Relaxed surfaces of Sr3Cu2Bi2O8 (Ccc2)

Miller indices refer to the conventional cell with roughly a = 31.0 Å, b = 5.4 Å, c = 5.3 Å. A slab's termination, or an adsorbate's site, needn't be the most stable one. Unless it was free, the lattice is the bulk crystal's, which may come from another functional.

A (100) slab (4 Bi, 4 Cu, 16 O and 6 Sr atoms), relaxed in PBEsol:
30
Lattice="5.3606 0 0 0 5.4436 0 0 0 27.9846" pbc="T T F"
Bi 2.84 1.231 7.698
Bi 0.16 4.212 7.698
O 4.951 0.822 7.843
O 2.271 4.622 7.843
O 2.622 1.541 9.674
O 5.303 3.902 9.674
Sr 5.345 1.394 10.572
Sr 2.664 4.049 10.572
O 1.324 0 12.225
O 4.004 0 12.225
Cu 2.665 1.357 12.287
O 1.327 2.724 12.271
O 4.007 2.719 12.271
Cu 5.345 4.086 12.287
Sr 5.346 1.361 13.992
Sr 2.666 4.083 13.992
O 4.007 0.002 15.713
Cu 2.665 1.364 15.697
Cu 5.345 4.079 15.697
O 1.327 5.441 15.713
O 1.324 2.722 15.759
O 4.004 2.722 15.759
Sr 5.345 1.328 17.413
Sr 2.664 4.116 17.413
O 2.622 1.181 18.311
O 5.303 4.263 18.311
O 4.951 1.9 20.141
O 2.271 3.544 20.141
Bi 2.84 1.49 20.286
Bi 0.16 3.953 20.286

A (111) slab (12 Bi, 12 Cu, 48 O and 18 Sr atoms), relaxed in PBEsol with the first 36 atoms held:
90
Lattice="7.6399 0 0 -1.9393 15.9066 0 0 0 28.9656" pbc="T T F"
O 2.767 12.238 12.086
O 0.866 1.66 12.196
O -0.822 12.21 12.312
Bi -1.151 14.196 12.503
Bi 2.821 14.178 12.651
O 5.469 1.568 12.96
Sr 1.002 4.326 13.207
Sr 4.782 4.331 13.169
O 2.888 6.017 13.394
O 6.711 5.974 13.389
Sr 0.98 7.725 13.601
Sr 4.8 7.725 13.601
O 4.686 13.951 13.682
O -0.932 9.434 13.807
O 2.891 9.476 13.812
Sr 0.962 11.125 13.99
Sr 4.822 11.12 14.029
O 1.649 13.858 14.447
Bi 6.548 1.244 14.783
O 2.826 3.246 14.846
Bi 2.88 1.226 14.932
O 6.876 3.218 15.072
O 4.83 5.745 15.284
O 1.01 5.787 15.293
Cu 2.922 5.8 15.293
Cu 6.738 5.8 15.289
Cu -0.898 9.192 15.703
O 1.01 9.247 15.707
Cu 2.918 9.192 15.7
O 4.83 9.204 15.706
O -0.994 11.779 15.878
O 4.745 1.201 15.987
O 3.056 11.752 16.104
Bi 2.728 13.738 16.294
Bi -0.94 13.72 16.443
O 1.707 1.109 16.752
O 0.943 6.431 7.581
Cu 2.851 6.517 7.611
O 4.764 6.46 7.604
Cu 6.675 6.523 7.608
Cu -0.957 10.496 8.112
O 0.962 10.547 8.122
Cu 2.88 10.496 8.116
O 4.781 10.626 8.116
O 0.82 2.276 9.506
Sr 0.905 4.809 9.525
Sr 0.956 8.248 9.516
Sr 4.777 8.326 9.541
Sr 4.754 4.929 9.574
O 2.85 6.538 9.605
O 6.68 6.546 9.604
O -0.956 9.969 10.027
O 2.876 9.96 10.022
Sr 0.956 11.496 10.395
Sr 4.795 11.713 10.413
Bi 2.389 1.757 10.711
O 5.174 14.214 10.947
Bi 6.7 1.753 11.002
O 2.946 3.712 11.056
O 6.478 3.807 11.09
O 0.961 6.294 11.492
Cu 2.861 6.392 11.49
O 4.774 6.401 11.479
Cu 6.695 6.374 11.493
Cu -0.948 9.581 11.88
O 0.972 9.587 11.872
Cu 2.892 9.59 11.879
O 4.792 9.689 11.896
Sr 1.045 3.787 16.929
Sr 4.896 3.794 16.943
O 6.743 5.628 17.183
O 2.926 5.653 17.155
Sr 1.007 7.292 17.334
Sr 4.831 7.283 17.33
O 0.928 13.529 17.387
O 2.911 9.016 17.603
O -0.883 9.087 17.621
Sr 1.123 10.81 17.636
Sr 4.763 10.776 17.692
O 6.759 2.484 18.13
O 5.913 13.029 18.3
Bi 2.905 0.972 18.467
O 3.049 2.955 18.492
O 2.927 12.057 18.998
O 4.361 15.201 19.51
O 1.112 0.568 19.689
Bi 6.841 1.455 19.819
Bi -1.443 14.111 20.058
Bi 2.952 13.567 20.3
O 4.748 13.058 21.189

A (110) slab (8 Bi, 8 Cu, 32 O and 12 Sr atoms), relaxed in PBEsol with the first 22 atoms held:
60
Lattice="5.3606 0 0 0 16.0244 0 0 0 26.8831" pbc="T T F"
Sr 2.666 8.012 11.429
Cu 5.345 6.328 11.717
O 2.27 1.819 11.94
Sr 2.663 4.645 12.038
O 5.315 3.804 12.319
Bi 0.15 1.793 12.393
O 1.324 9.981 12.471
O 4.004 9.981 12.47
O 4.95 14.481 12.519
Bi 2.83 14.657 12.938
O 1.327 6.547 13.061
O 4.007 6.548 13.064
O 2.635 12.737 13.541
Sr 5.343 11.851 13.557
Cu 2.665 10.158 13.819
Sr 5.346 8.475 14.111
Cu 2.665 6.791 14.404
O 2.635 4.212 14.682
Sr 5.343 5.098 14.665
O 1.327 10.402 15.162
O 4.007 10.401 15.158
Bi 2.83 2.292 15.285
O 4.088 5.758 7.898
Sr 5.276 7.729 8.772
Cu 2.748 5.876 9.066
Sr 5.234 4.225 9.367
O 2.622 3.445 9.577
Bi 2.813 1.472 9.919
O 1.278 9.37 9.912
O 4.043 9.369 9.915
O 1.236 6.084 10.179
O 4.93 1.593 10.354
O 3.996 6.081 10.488
Bi 0.161 14.139 10.498
Sr 2.652 11.215 10.738
O 0.034 12.178 10.821
O 2.282 14.267 10.939
Cu 5.344 9.7 11.142
O 1.304 6.95 15.633
O 4.951 2.266 15.692
O 3.923 7.09 15.939
O 5.206 13.24 15.896
Bi 0.067 15.252 15.851
Sr 2.687 12.333 15.951
Cu 5.348 10.694 16.523
O 2.117 15.083 16.499
Sr 2.615 9.12 17.031
Cu 0.077 7.243 17.051
O 2.253 2.713 17.299
O 5.259 4.703 17.287
Sr 2.571 5.558 17.271
Bi 0.12 2.761 17.704
O 1.362 11.21 17.73
O 4.018 11.073 17.849
O 4.772 15.382 17.904
O 1.403 7.377 18.229
Bi 2.716 15.626 18.46
Sr 0.044 12.92 18.554
Cu 2.755 12.046 18.8
O 2.377 13.797 19.345

A (221) slab (20 Bi, 20 Cu, 80 O and 30 Sr atoms), relaxed in PBEsol with the first 59 atoms held:
150
Lattice="12.024 0 0 -1.2322 15.977 0 0 0 28.5895" pbc="T T F"
Sr 6.567 8.542 12.157
O 3.546 14.798 12.204
Cu 0.556 10.231 12.418
O 6.671 14.762 12.436
O 4.131 4.134 12.547
O 2.365 6.749 12.497
O 8.379 6.707 12.489
Bi 4.078 2.113 12.568
Sr 6.582 11.921 12.7
O 0.509 12.814 12.653
Sr 10.204 4.972 12.86
O 2.367 10.194 13.023
O 8.375 10.152 13.017
Cu 4.178 6.669 13.099
Bi 0.456 14.736 13.28
Sr 10.189 8.358 13.356
Bi 7.604 1.958 13.579
Cu 4.176 10.047 13.613
O 5.989 6.523 13.687
O -0.026 6.565 13.693
O 2.388 2.008 13.922
Sr 10.179 11.744 13.85
O 7.9 3.906 14.031
Sr 1.777 4.796 14.01
O 4.278 12.586 14.138
O 5.513 1.973 14.154
O -0.023 10.009 14.224
O 5.987 9.967 14.22
Cu 7.798 6.486 14.293
Bi 3.982 14.581 14.292
Sr 1.787 8.174 14.556
O 10.79 14.429 14.603
Cu 7.801 9.862 14.817
O 1.891 14.394 14.835
O 11.375 3.766 14.946
O 3.599 6.339 14.887
O 9.609 6.38 14.896
Bi 11.323 1.744 14.967
Sr 1.802 11.552 15.099
O 7.753 12.446 15.052
Sr 5.424 4.604 15.258
O 3.596 9.783 15.416
O 9.611 9.825 15.422
Cu 11.423 6.301 15.497
Bi 7.7 14.367 15.679
Sr 5.409 7.989 15.755
Bi 2.824 1.589 15.978
Cu -0.604 9.678 16.012
O 1.209 6.154 16.086
O 7.218 6.196 16.092
Sr 5.399 11.376 16.249
O 9.632 1.64 16.321
O 3.12 3.537 16.43
Sr 9.021 4.427 16.409
O -0.502 12.218 16.536
O 0.733 1.604 16.553
O 1.208 9.598 16.618
O 7.221 9.641 16.622
Bi -0.798 14.212 16.69
O 0.217 7.388 7.929
Bi 1.242 2.792 8.015
O 1.51 4.73 8.347
Cu 1.901 7.16 8.433
O 10.044 13.556 8.573
O 3.723 7.101 8.677
Bi 9.986 15.542 8.693
Bi 4.5 2.095 9.005
Bi 1.404 15.411 9.272
O 11.579 2.645 9.373
Sr 11.433 5.483 9.385
O 3.912 10.547 9.409
Sr 8.017 12.509 9.394
Cu 5.342 7.138 9.504
Sr -0.593 9.002 9.596
O 9.692 10.767 9.552
O 2.443 2.385 9.736
O 1.564 13.491 9.75
O 5.09 3.817 9.815
O 7.135 7.034 9.853
O 8.317 15.47 10.037
Cu 5.501 10.463 10.076
O 1.252 7.062 10.177
O -0.538 15.61 10.246
Bi 8.981 2.545 10.27
Sr -0.606 12.391 10.39
O 9.143 4.559 10.517
Sr 2.99 5.177 10.472
O 5.498 13.048 10.474
Cu 8.793 6.988 10.649
O 1.08 10.452 10.662
O 7.233 10.649 10.669
Sr 2.973 8.777 10.811
Bi 5.246 15.013 10.87
O 10.675 7.117 11.064
Cu 9.014 10.343 11.197
Sr 2.983 12.091 11.164
O 4.771 6.9 11.318
Bi 0.339 2.306 11.359
Sr 6.567 5.007 11.539
O 7.213 2.349 11.554
O 0.544 4.339 11.667
O 9.052 13.021 11.733
Cu 0.544 6.889 11.887
O 4.783 10.285 11.853
O 10.759 10.316 11.884
O 10.237 2.214 11.974
Bi 8.75 15.022 12.071
Cu 2.986 6.05 16.697
O 5.977 14.142 16.922
Sr 9.056 7.831 16.966
Bi 6.577 1.446 17.237
O 9.084 13.927 17.229
O 6.706 3.53 17.311
O 4.78 6.022 17.288
Cu 3.022 9.538 17.268
Sr 8.903 11.264 17.381
O 3.046 11.915 17.442
Sr 0.567 4.175 17.469
O 10.968 6.046 17.456
O 4.859 9.34 17.805
O 10.898 9.519 17.828
Cu 6.594 5.91 17.873
Bi 2.971 13.975 17.895
O 4.744 1.512 18.126
Sr 0.684 7.628 18.09
Bi 10.071 1.326 18.362
O 8.365 5.896 18.414
Sr 0.664 11.365 18.424
O 10.304 3.346 18.536
Sr 4.363 3.923 18.541
O 2.37 5.69 18.472
Cu 6.658 9.284 18.469
O 1.042 13.781 18.539
O 6.625 11.805 18.583
O 8.021 1.391 18.904
Bi 6.385 13.792 18.99
Cu 10.14 5.788 19.14
O 8.479 9.042 19.067
Sr 4.233 7.331 19.33
O 2.605 9.195 19.314
O 4.367 13.478 19.518
Cu 10.185 9.491 19.625
Sr 7.996 3.875 19.739
O 6.031 5.502 19.675
Sr 4.473 10.86 19.66
O 5.908 8.896 20.153
Cu 1.145 9.429 20.345
Sr 7.744 7.272 20.509
O -0.476 10.034 20.648
O 9.424 5.523 20.754

A (511) slab (16 Bi, 16 Cu, 64 O and 24 Sr atoms), relaxed in PBEsol with the first 38 atoms held:
120
Lattice="7.6399 0 0 -2.0567 18.4541 0 0 0 28.4966" pbc="T T F"
Sr 4.547 11.256 12.448
Sr 0.767 11.236 12.481
Bi 4.433 4.046 12.626
Sr 6.545 0.635 12.721
Bi 6.313 7.779 12.652
Sr 2.765 0.615 12.754
Bi 0.764 3.969 12.754
Bi 2.645 7.701 12.779
O -1.163 12.664 13.324
O 2.653 12.701 13.346
O 2.591 9.578 13.531
Cu -1.196 16.625 13.485
O 0.716 16.633 13.495
Cu 2.628 16.623 13.488
O 4.536 16.671 13.514
O 2.63 3.338 13.601
O 4.51 7.245 13.732
O -0.998 9.46 13.726
Sr 0.745 14.173 14.237
Sr 4.565 14.173 14.237
O 7.232 2.939 14.26
O 1.473 6.847 14.391
O 4.589 0.455 14.71
O 1 0.338 14.905
Cu -1.137 11.724 14.985
O 0.775 11.711 14.983
Cu 2.687 11.723 14.988
O 4.595 11.677 14.957
O -1.167 15.646 15.127
O 2.657 15.683 15.149
Sr 0.786 9.28 15.716
Sr 4.646 9.26 15.75
Bi 0.671 2.07 15.895
Bi 2.552 5.802 15.92
Bi 4.643 1.993 16.023
Bi 6.524 5.725 16.048
Sr 0.727 17.113 15.989
Sr 4.587 17.092 16.022
Sr 4.516 18.137 7.767
O 0.694 15.348 8.194
O 4.516 15.71 8.217
Cu -1.175 15.53 8.296
Cu 2.565 15.528 8.299
O 0.665 10.659 8.376
O 0.682 1.048 8.55
O 4.792 0.998 8.548
O 4.624 3.958 8.598
O 0.91 4.111 8.882
Sr 2.75 2.295 8.956
Sr 0.671 13.093 9.296
Bi 2.169 9.732 9.414
Sr 4.507 13.225 9.362
Bi 4.574 5.727 9.481
Bi 6.483 9.699 9.515
Sr 6.548 2.603 9.587
Bi 0.76 5.773 9.947
O -1.228 14.604 10.052
O 2.62 14.594 10.05
Cu 0.848 0.142 10.162
Cu 4.642 0.108 10.154
O 6.563 0.065 10.202
O 6.206 11.59 10.248
O 2.748 0.242 10.291
O 2.728 11.483 10.34
O 6.371 5.333 10.601
O 0.56 9.203 10.764
Sr 0.696 16.182 10.829
Sr 4.526 16.159 10.945
O 3.295 5.09 11.099
O 5.223 8.842 11.193
O 0.595 2.313 11.595
O 4.794 2.293 11.677
Cu -1.189 13.704 11.724
O 0.716 13.686 11.686
Cu 2.619 13.714 11.728
O 4.533 13.721 11.728
O -1.2 17.58 11.809
O 2.596 17.552 11.797
O -1.125 10.801 16.674
O 2.728 10.777 16.661
O 0.762 14.637 16.73
O 4.58 14.592 16.749
O 6.529 1.333 16.829
O 2.703 7.622 16.8
O 6.58 7.616 16.76
Cu -1.149 14.659 16.762
Cu 2.672 14.658 16.765
O 0.735 5.198 16.936
O 3.557 0.93 17.482
O 5.443 4.592 17.615
Sr 0.793 12.221 17.552
Sr 4.608 12.182 17.643
O -1.13 16.836 17.823
O 2.706 16.711 18.102
O 4.66 9.671 18.201
O 0.838 9.815 18.247
Cu -1.081 9.798 18.318
Cu 2.761 9.765 18.308
O -1.107 13.776 18.441
O 2.654 13.752 18.433
Bi 3.505 3.959 18.752
Sr 0.948 7.291 18.854
Sr 0.769 15.274 19.126
Sr 4.598 15.296 19.165
Bi -1.175 18.427 19.16
Bi 2.522 18.435 19.232
Bi 6.796 4.065 19.302
O 2.983 5.788 19.337
Sr 4.739 7.609 19.529
O 6.768 5.963 19.869
O 2.629 8.836 19.911
O -0.901 8.905 19.914
O 0.65 17.627 20.019
O 4.962 3.411 20.115
Cu -1.16 12.817 20.138
Cu 2.73 12.827 20.14
O 4.823 17.598 20.072
O 0.786 12.582 20.267
O 4.602 12.961 20.283
Sr 0.868 10.188 20.721

A (111) slab (12 Bi, 12 Cu, 48 O and 18 Sr atoms), relaxed in PBEsol with the first 34 atoms held:
90
Lattice="7.6399 0 0 -1.9393 15.9066 0 0 0 26.8143" pbc="T T F"
O -0.932 9.434 11.309
O 2.891 9.476 11.314
Sr 0.962 11.125 11.492
Sr 4.822 11.12 11.531
O 1.649 13.858 11.948
Bi 6.548 1.244 12.285
O 2.826 3.246 12.348
Bi 2.88 1.226 12.433
O 6.876 3.218 12.573
O 4.83 5.745 12.785
O 1.01 5.787 12.794
Cu 2.922 5.8 12.794
Cu 6.738 5.8 12.791
Cu -0.898 9.192 13.205
O 1.01 9.247 13.209
Cu 2.918 9.192 13.201
O 4.83 9.204 13.207
O -0.994 11.779 13.38
O 4.745 1.201 13.489
O 3.056 11.752 13.605
Bi 2.728 13.738 13.796
Bi -0.94 13.72 13.944
O 1.707 1.109 14.254
Sr 1.021 3.872 14.462
Sr 4.88 3.867 14.501
O 2.95 5.516 14.682
O 6.766 5.558 14.687
Sr 1.039 7.267 14.894
Sr 4.859 7.267 14.894
O 0.925 13.492 14.975
O -0.87 9.018 15.105
O 2.946 8.975 15.1
Sr 1.06 10.662 15.322
Sr 4.841 10.666 15.284
Sr 4.992 12.065 8.292
Bi 2.287 1.415 8.689
Bi 6.484 1.726 8.782
O 0.998 6.083 8.855
O 4.763 6.11 8.86
O 4.971 14.521 8.896
Cu 6.702 5.871 8.975
Cu 2.879 6.025 8.974
O 6.655 3.693 9.174
O 0.997 9.745 9.226
O 4.854 9.896 9.176
O 2.89 3.204 9.307
Cu -0.854 9.719 9.379
Cu 2.87 9.814 9.393
O 3.15 12.218 9.793
O 0.579 1.354 10.018
O -1.068 12.353 10.088
Bi 2.958 14.233 10.187
Bi -1.29 14.373 10.456
O 5.31 1.405 10.559
Sr 0.974 4.222 10.731
Sr 4.739 4.216 10.711
O 2.901 6.021 10.92
O 6.717 6.048 10.933
Sr 0.993 7.697 10.896
Sr 4.816 7.712 10.879
O 4.547 14.122 11.696
O 5.526 13.577 15.933
Bi 2.807 0.804 16.1
Bi 6.811 0.885 16.073
O 6.806 2.962 16.101
O 3.057 2.838 16.305
Cu 2.957 5.331 16.609
Cu 6.787 5.338 16.606
O 1.056 5.413 16.627
O 4.868 5.358 16.588
O 4.863 8.713 16.929
O 1.058 8.63 16.952
Cu -0.844 8.728 17.014
Cu 2.948 8.696 17.011
O 3.245 11.569 17.027
O -0.85 11.192 17.052
O 0.992 0.918 17.272
Bi 3.686 13.508 17.346
O 5.293 0.841 17.466
Bi -0.674 13.128 17.527
Sr 4.922 3.305 17.939
Sr 1.063 3.456 17.998
O 2.975 4.943 18.501
O 6.78 4.938 18.498
Sr 4.872 6.71 18.653
Sr 1.047 7.044 18.721
O 5.198 13.003 18.72
Sr 4.896 10.186 18.785
O -1.012 8.406 18.869
O 3.116 8.425 18.862
